Relaxed structures: amorphous Sn47In29Ga24 oxide

A learned potential made each cell by melting and quenching, and DFT then relaxed it at 0 K.

A cell of the glass, with its volume free (Ga9In11O64Sn17), relaxed in r2SCAN+rVV10:
101
Lattice="10.8172 0 0 0 10.8172 0 0 0 10.8172" pbc="T T T"
Ga 5.356 4.167 0.034
Sn 8.859 8.337 0.27
O 3.521 3.576 0.447
O 7.297 4.611 0.355
O 6.943 7.391 0.367
O 3.942 8.346 0.429
O 2.353 6.233 0.702
Sn 8.351 2.917 0.791
O 2.109 10 0.939
Sn 0.332 0.236 1.054
In 6.308 0.258 1.067
Sn 0.106 5.7 1.086
O 9.412 1.305 1.392
Sn 2.876 1.945 1.433
O 6.7 2.193 1.585
O 8.047 9.654 1.631
O 9.778 4.027 1.662
O 5.202 5.115 1.673
Sn 2.423 8.111 1.754
Sn 7.028 5.943 1.912
O 8.921 6.762 1.85
O 0.542 7.486 2.038
Sn 3.268 5.047 2.097
O 5.461 9.649 2.259
O 1.271 4.683 2.44
O 1.11 1.751 2.578
O 10.748 10.06 2.808
O 4.041 0.997 2.853
O 3.365 3.333 3.071
O 3.265 6.782 3.1
O 6.163 7.32 3.109
Ga 7.062 8.95 3.096
In 9.034 0.439 3.283
Sn 0.014 3.444 3.443
In 9.974 7.321 3.648
O 2.658 9.259 3.574
Ga 4.286 10.114 3.56
O 7.092 5.015 3.76
O 7.264 10.63 4.036
O 9.987 5.206 4.138
O 9.095 2.424 4.163
O 8.227 8.116 4.345
Sn 4.047 2.233 4.554
Sn 1.018 10.042 4.597
Ga 6.878 6.666 4.77
O 0.667 8.071 4.838
O 5.972 1.949 5.019
In 2.607 7.097 5.005
O 10.137 0.163 5.136
In 7.43 3.529 5.083
O 2.715 0.908 5.308
O 4.874 9.968 5.296
O 0.622 2.882 5.395
O 1.486 5.502 5.603
O 5.155 6.699 5.633
O 3.801 3.74 5.817
Sn 6.56 0.141 5.898
O 8.098 6.162 6.104
In 10.144 5.51 6.174
Sn 9.879 1.767 6.265
O 1.315 9.975 6.599
O 8.949 3.524 6.651
Sn 1.986 3.912 6.677
O 3.035 7.928 6.821
O 6.97 9.199 6.784
O 8.003 1.01 6.995
O 6.456 3.982 6.954
In 5.026 8.474 6.973
In 4.9 5.268 7.184
Sn 2.695 0.478 7.32
O 10.455 7.374 7.45
O 4.736 0.787 7.58
In 8.137 7.528 7.652
O 0.305 4.452 7.783
Ga 1.464 8.41 7.764
O 2.05 2.266 7.904
O 10.414 1.154 8.118
O 3.105 4.84 8.099
O 6.056 6.882 8.184
Sn 7.825 3.919 8.398
O 8.776 5.622 8.672
O 2.267 10.004 8.837
In 8.776 0.051 8.93
Ga 10.73 6.093 8.9
O 1.625 7.071 9.058
O 4.862 9.194 9.051
Ga 5.435 1.328 9.206
O 8.232 8.846 9.227
In 0.432 2.778 9.293
O 5.989 3.124 9.408
O 8.986 2.812 9.679
Ga 2.632 5.643 9.721
O 6.976 0.541 9.899
O 4.561 5.701 9.975
Sn 5.388 7.527 10.009
O 0.803 4.705 10.206
Ga 3.443 9.899 10.257
O 10.17 6.938 10.484
O 10.09 9.983 10.551
O 4.314 0.76 10.731
O 1.39 1.61 10.789

A cell of the glass, with its volume free (Ga9In11O66Sn18), relaxed in r2SCAN+rVV10:
104
Lattice="10.9004 0 0 0 10.9004 0 0 0 10.9004" pbc="T T T"
O 7.795 8.507 0.257
O 10.615 4.603 0.384
In 5.781 5.821 0.447
O 2.056 6.679 0.537
O 5.214 2.671 0.898
Sn 3.557 1.463 1.053
O 8.927 0.746 1.177
O 0.095 9.597 1.226
Sn 8.749 4.337 1.258
O 1.777 0.68 1.422
In 6.984 1.531 1.433
Sn 0.295 6.261 1.456
In 8.95 9.634 1.544
O 6.431 10.222 1.739
O 4.26 5.358 1.814
O 6.844 5.005 2.112
O 3.396 8.841 2.163
O 9.395 5.973 2.331
Sn 3.068 6.859 2.276
O 8.426 2.939 2.611
O 0.353 2.986 2.619
O 4.05 0.427 2.803
Sn 5.166 3.777 2.751
O 3.298 2.835 2.863
O 0.995 7.733 2.886
In 1.498 9.905 2.862
O 1.533 5.396 3
Sn 5.041 9.567 3.051
O 6.099 2.049 3.285
In 7.788 6.842 3.318
O 5.775 7.649 3.288
O 8.743 8.734 3.392
Sn 9.875 1.973 3.516
O 10.68 0.131 3.61
Ga 1.727 3.617 3.604
O 3.31 6.989 4.253
Ga 3.303 1.239 4.35
O 8.387 0.735 4.55
O 4.933 4.612 4.53
O 2.586 10.391 4.726
Sn 1.086 6.928 4.779
O 5.698 10.16 4.847
Sn 9.538 9.897 4.878
O 1.921 2.335 5.05
Sn 5.134 6.602 5.047
Sn 6.437 1.159 5.067
O 7.154 6.15 5.126
O 10.03 3.096 5.246
O 0.422 8.928 5.173
O 10.178 6.288 5.539
O 4.553 1.78 5.604
O 1.593 4.99 5.673
O 7.139 2.806 5.954
O 8.541 8.875 6.306
In 5.216 3.642 6.41
O 2.161 7.482 6.389
O 5.531 7.89 6.534
Sn 1.925 9.595 6.522
O 10.034 0.119 6.626
Sn 10.673 4.592 6.566
In 9.023 1.978 6.654
O 4.541 5.643 6.842
In 8.254 6.761 6.782
Ga 1.924 2.257 6.921
Ga 5.54 9.687 6.863
O 6.613 0.301 7.028
Sn 2.6 5.708 7.38
O 8.967 4.79 7.521
O 3.749 9.716 7.488
O 1.942 0.56 7.587
O 0.326 2.941 7.661
O 3.113 3.599 7.671
Sn 9.674 9.517 7.936
O 0.645 8.861 7.97
O 6.873 6.163 8.302
O 5.933 3.224 8.385
O 8.268 2.021 8.525
O 0.914 5.422 8.465
O 9.075 7.708 8.504
Ga 6.341 1.345 8.566
Sn 5.176 7.127 8.582
O 6.001 9.077 8.707
O 4.438 1.42 8.767
O 3.178 7.096 8.752
In 7.623 4.249 8.998
Ga 3.329 10.854 8.954
Ga 4.185 3.305 9.327
O 4.755 5.072 9.736
In 1.433 7.828 9.697
O 9.686 10.466 9.694
In 0.842 3.625 9.766
O 1.974 9.926 9.925
O 6.95 0.523 10.189
Ga 8.879 1.32 10.17
Ga 8.765 7.25 10.209
O 10.738 1.863 10.281
O 2.722 2.775 10.454
O 7.95 5.645 10.679
O 5.201 7.69 10.71
Sn 6.021 9.596 10.665
Sn 0.561 0.092 10.81
O 7.987 3.021 10.821
O 10.511 7.364 10.792
O 4.286 10.741 10.795

A cell of the glass, with its volume free (Ga9In11O66Sn18), relaxed in r2SCAN+rVV10:
104
Lattice="10.9878 0 0 0 10.9878 0 0 0 10.9878" pbc="T T T"
O 10.352 1.093 0.073
O 5.46 9.505 0.129
O 3.177 7.767 0.244
O 3.312 10.961 0.194
O 10.256 5.187 0.374
O 1.238 2.834 0.501
Ga 5.049 7.731 0.821
Sn 7.316 9.928 0.965
O 0.125 8.265 1.095
O 6.775 5.148 1.476
O 1.472 5.768 1.486
Ga 1.806 7.582 1.471
Sn 2.507 4.008 1.577
Ga 4.291 0.494 1.712
O 6.75 8.129 1.715
O 9.116 6.979 1.762
O 10.021 3.098 1.895
O 1.062 0.297 1.982
O 9.121 10.102 2.011
O 6.056 0.063 2.149
O 3.617 2.198 2.085
In 7.825 3.444 2.247
Sn 10.149 1.006 2.253
Sn 10.639 5.217 2.503
O 4.575 7.279 2.591
O 8.349 1.487 2.798
Sn 7.432 6.567 2.811
O 3.851 4.647 2.916
Sn 9.957 8.475 2.926
O 3.591 10.456 3.142
O 1.112 4.005 3.231
O 2.171 8.213 3.173
O 6.197 2.886 3.36
O 8.806 4.983 3.373
Ga 3.924 8.7 3.591
O 10.932 6.846 3.735
In 6.802 0.885 3.955
Sn 4.282 2.912 3.967
Sn 1.727 10.954 3.986
Ga 4.517 5.939 4.125
O 10.917 1.102 4.22
O 8.375 7.875 4.151
O 0.129 9.507 4.194
O 6.362 6.095 4.394
O 2.544 1.774 4.627
O 5.071 1.322 4.933
In 0.85 2.993 4.954
Sn 1.262 7.859 4.994
O 4.038 7.568 5.084
O 4.314 4.448 5.366
O 7.972 0.093 5.47
O 2.374 9.725 5.529
O 1.839 6.06 5.584
In 7.905 6.648 5.881
O 10.002 2.894 5.975
O 5.52 9.796 6.024
In 9.802 0.792 6.162
O 7.523 4.658 6.525
In 4.471 0.751 6.707
O 1.66 3.486 6.804
O 0.393 8.342 6.768
Sn 4.632 8.207 6.916
O 9.769 5.85 7.021
O 0.718 0.752 7.075
In 5.551 4.487 7.06
Ga 2.241 5.193 7.102
Sn 7.281 10.108 7.113
O 8.013 8.241 7.25
O 5.86 6.648 7.258
Sn 9.169 3.968 7.414
O 4.595 2.626 7.582
In 1.608 9.816 7.703
Ga 10.965 6.946 7.895
O 9.082 10.691 7.854
Ga 1.045 2.296 8.041
O 8.184 2.377 8.028
O 3.032 8 8.047
O 6.202 0.516 8.212
O 3.752 4.989 8.214
O 3.455 10.735 8.154
O 5.694 9.061 8.538
O 1.318 5.882 8.606
O 10.616 3.286 8.869
In 7.011 7.53 9.006
O 2.332 1.986 9.33
O 10.505 7.989 9.317
Sn 4.026 3.173 9.426
O 6.038 3.906 9.392
Sn 7.078 1.97 9.586
In 3.167 6.449 9.636
O 0.839 10.438 9.624
Sn 4.779 10.62 9.632
O 8.204 6.011 9.793
In 9.725 10.237 9.752
O 5.163 1.594 10.336
O 5.521 6.608 10.352
O 7.797 0.301 10.52
O 8.347 8.739 10.519
Ga 6.772 5.093 10.638
O 3.486 4.485 10.842
O 8.106 3.214 10.911
Sn 10.217 3.231 10.859
Sn 9.692 7.095 10.853
Sn 1.508 0.829 10.956

A cell of the glass, with its volume free (Ga9In11O66Sn18), relaxed in r2SCAN+rVV10:
104
Lattice="10.8327 0 0 0 10.8327 0 0 0 10.8327" pbc="T T T"
O 9.988 7.219 0.075
O 8.751 4.212 0.194
O 3.211 4.262 0.159
O 6.389 5.819 0.19
O 2.76 10.19 0.389
Sn 8.284 6.285 0.47
O 3.906 1.588 0.613
Sn 7.192 9.749 0.556
O 4.487 7.685 0.793
O 10.651 1.362 0.939
In 7.397 2.632 1.033
In 10.657 3.66 1.058
Ga 4.334 3.235 1.191
Sn 0.653 7.338 1.424
In 1.843 0.856 1.595
O 5.941 3.993 1.7
O 0.86 5.402 1.804
O 7.396 7.798 1.799
O 1.576 2.899 1.925
O 5.734 10.182 1.883
In 3.853 9.355 1.994
Sn 5.553 6.59 2.057
O 8.217 10.626 2.101
O 9.056 3.015 2.43
O 8.928 5.869 2.4
O 3.63 5.768 2.502
O 1.989 8.346 2.624
O 10.285 8.268 2.787
In 9.669 1.06 2.906
O 6.456 1.866 2.92
Sn 2.259 4.375 3.037
O 3.196 0.299 3.081
O 4.016 3.142 3.089
O 0.58 0.128 3.326
Ga 8.652 7.605 3.405
O 4.893 8.064 3.479
Sn 6.705 10.796 3.577
O 6.326 5.695 3.693
Sn 5.942 3.631 3.844
Ga 8.925 4.668 3.822
Ga 0.721 9.235 3.916
In 3.054 7.162 4.143
O 7.545 8.929 4.442
Sn 3.551 1.633 4.514
O 1.576 5.643 4.455
O 8.353 0.826 4.636
O 2.071 3.094 4.693
O 10.215 3.582 4.708
O 7.664 3.724 4.845
O 5.172 0.203 4.909
O 8.882 6.335 4.906
In 6.106 7.401 5.203
O 2.035 8.641 5.235
O 10.345 8.936 5.4
O 4.95 2.863 5.52
O 4.315 6.259 5.485
Ga 8.855 2.548 5.84
Sn 0.834 4.358 5.841
In 8.878 10.182 6.032
O 2.723 0.748 6.136
O 10.148 1.179 6.433
O 0.319 6.151 6.717
Sn 0.823 8.199 6.81
In 4.35 10.419 6.756
O 5.153 8.573 6.863
Sn 9.081 6.284 6.987
O 7.302 7.219 6.969
O 7.565 2.079 7.111
O 9.429 4.179 7.088
Sn 1.111 1.108 7.287
O 1.412 3.162 7.327
In 3.914 6.408 7.421
Sn 5.681 2.879 7.49
O 5.553 4.85 7.502
O 7.71 10.013 7.713
O 0.866 10.01 7.78
O 5.659 0.86 8.029
O 2.429 7.924 8.015
O 9.899 7.978 7.95
Sn 6.464 8.459 8.43
Ga 7.613 0.835 8.693
O 2.73 5.318 8.694
O 3.433 10.466 8.667
O 3.965 2.541 8.778
O 8.335 5.729 8.932
Sn 9.086 3.768 9.042
O 5.202 6.893 9.023
Ga 6.401 5.326 9.122
O 9.224 1.773 9.186
O 6.91 3.48 9.245
O 1.253 1.421 9.306
Sn 2.18 3.471 9.255
Sn 2.053 9.298 9.526
Ga 9.574 8.651 9.658
Sn 4.654 0.733 9.839
O 0.255 3.974 9.83
O 5.73 9.715 9.91
O 7.74 8.053 10.012
Ga 10.402 0.629 10.123
O 8.735 10.342 10.129
O 0.239 9.672 10.297
O 6.712 1.131 10.532
In 3.473 6.285 10.469
O 1.846 7.551 10.656

A cell of the glass, with its volume free (Ga9In11O66Sn18), relaxed in r2SCAN+rVV10:
104
Lattice="10.9204 0 0 0 10.9204 0 0 0 10.9204" pbc="T T T"
Sn 8.364 3.412 0.108
O 10.193 4.304 0.208
Sn 2.359 7.586 0.226
O 6.271 3.203 0.264
O 5.297 0.754 0.459
Ga 2.558 4.349 0.698
Sn 3.747 10.383 0.723
O 0.552 1.478 0.809
O 0.641 6.821 0.818
O 8.063 0.008 0.944
In 8.219 8.831 1.039
O 1.936 9.492 1.022
O 4.022 3.365 1.415
O 9.188 6.761 1.364
O 7.418 4.715 1.616
O 8.78 2.402 1.751
In 5.316 7.387 1.901
O 10.105 9.326 2.019
In 10.679 3.058 2.097
O 3.279 7.15 2.088
O 4.817 9.41 2.091
In 0.675 10.75 2.182
O 1.608 4.161 2.286
O 3.194 0.666 2.443
Sn 5.797 3.604 2.432
Ga 10.684 7.631 2.38
Ga 7.835 0.915 2.554
O 7.184 7.697 2.585
O 6.247 1.789 2.919
Sn 8.22 5.961 2.951
O 5.477 5.518 3.134
In 2.689 2.492 3.309
O 0.622 1.56 3.392
O 10.122 4.626 3.518
O 1.089 7.256 3.626
In 4.821 10.785 3.672
O 6.893 10.471 3.789
O 9.465 7.229 3.88
O 8.889 1.105 4.101
O 4.536 3.15 4.214
Sn 1.106 5.271 4.191
Sn 3.068 7.627 4.17
O 7.624 4.672 4.435
O 3.112 9.567 4.46
O 3.029 5.742 4.634
O 10.91 10.034 4.594
O 1.784 3.514 4.916
Ga 10.543 1.088 5.037
Sn 5.794 5.617 5.108
O 5.055 7.539 5.169
In 9.441 8.702 5.229
Ga 9.307 4.413 5.426
Sn 7.553 0.397 5.506
O 4.996 0.565 5.75
O 10.743 5.718 5.787
O 10.304 2.881 5.906
In 1.594 9.885 5.918
O 1.288 1.024 6.014
Sn 5.079 2.614 6.076
O 7.655 9.347 6.071
O 7.322 6.549 6.163
O 7.042 2.122 6.371
O 2.072 7.752 6.393
O 9.359 0.472 6.584
O 5.127 4.555 6.616
Sn 1.401 2.895 6.778
Sn 6.24 8.14 6.793
O 8.492 4.279 7.14
O 10.388 8.478 7.13
O 3.422 2.376 7.299
Sn 0.624 6.654 7.391
O 1.714 4.854 7.537
In 9.026 2.277 7.689
O 2.58 10.022 7.718
In 4.206 0.284 7.796
Ga 8.073 5.842 7.991
O 5.268 9.365 8.009
Ga 3.035 8.303 8.129
O 4.4 7.026 8.16
O 0.29 2.433 8.426
In 3.527 5.148 8.395
O 9.97 6.087 8.543
O 7.075 7.361 8.517
O 7.988 10.451 8.63
Sn 9.718 9.578 8.705
O 5.608 1.332 8.903
O 1.578 7.504 9.055
O 4.944 4.074 9.315
O 0.272 10.603 9.402
Ga 5.598 8.033 9.601
O 8.311 1.979 9.651
O 7.887 5.087 9.82
Sn 1.171 1.384 9.879
O 3.088 0.633 10.006
Sn 6.963 0.283 10.153
O 2.477 3.077 10.22
O 9.424 8.246 10.184
O 3.815 8.718 10.251
Sn 4.472 2.341 10.35
Ga 6.116 4.989 10.412
O 2.949 5.742 10.541
Sn 9.998 6.273 10.531
O 6.519 9.229 10.678
O 5.61 6.631 10.91
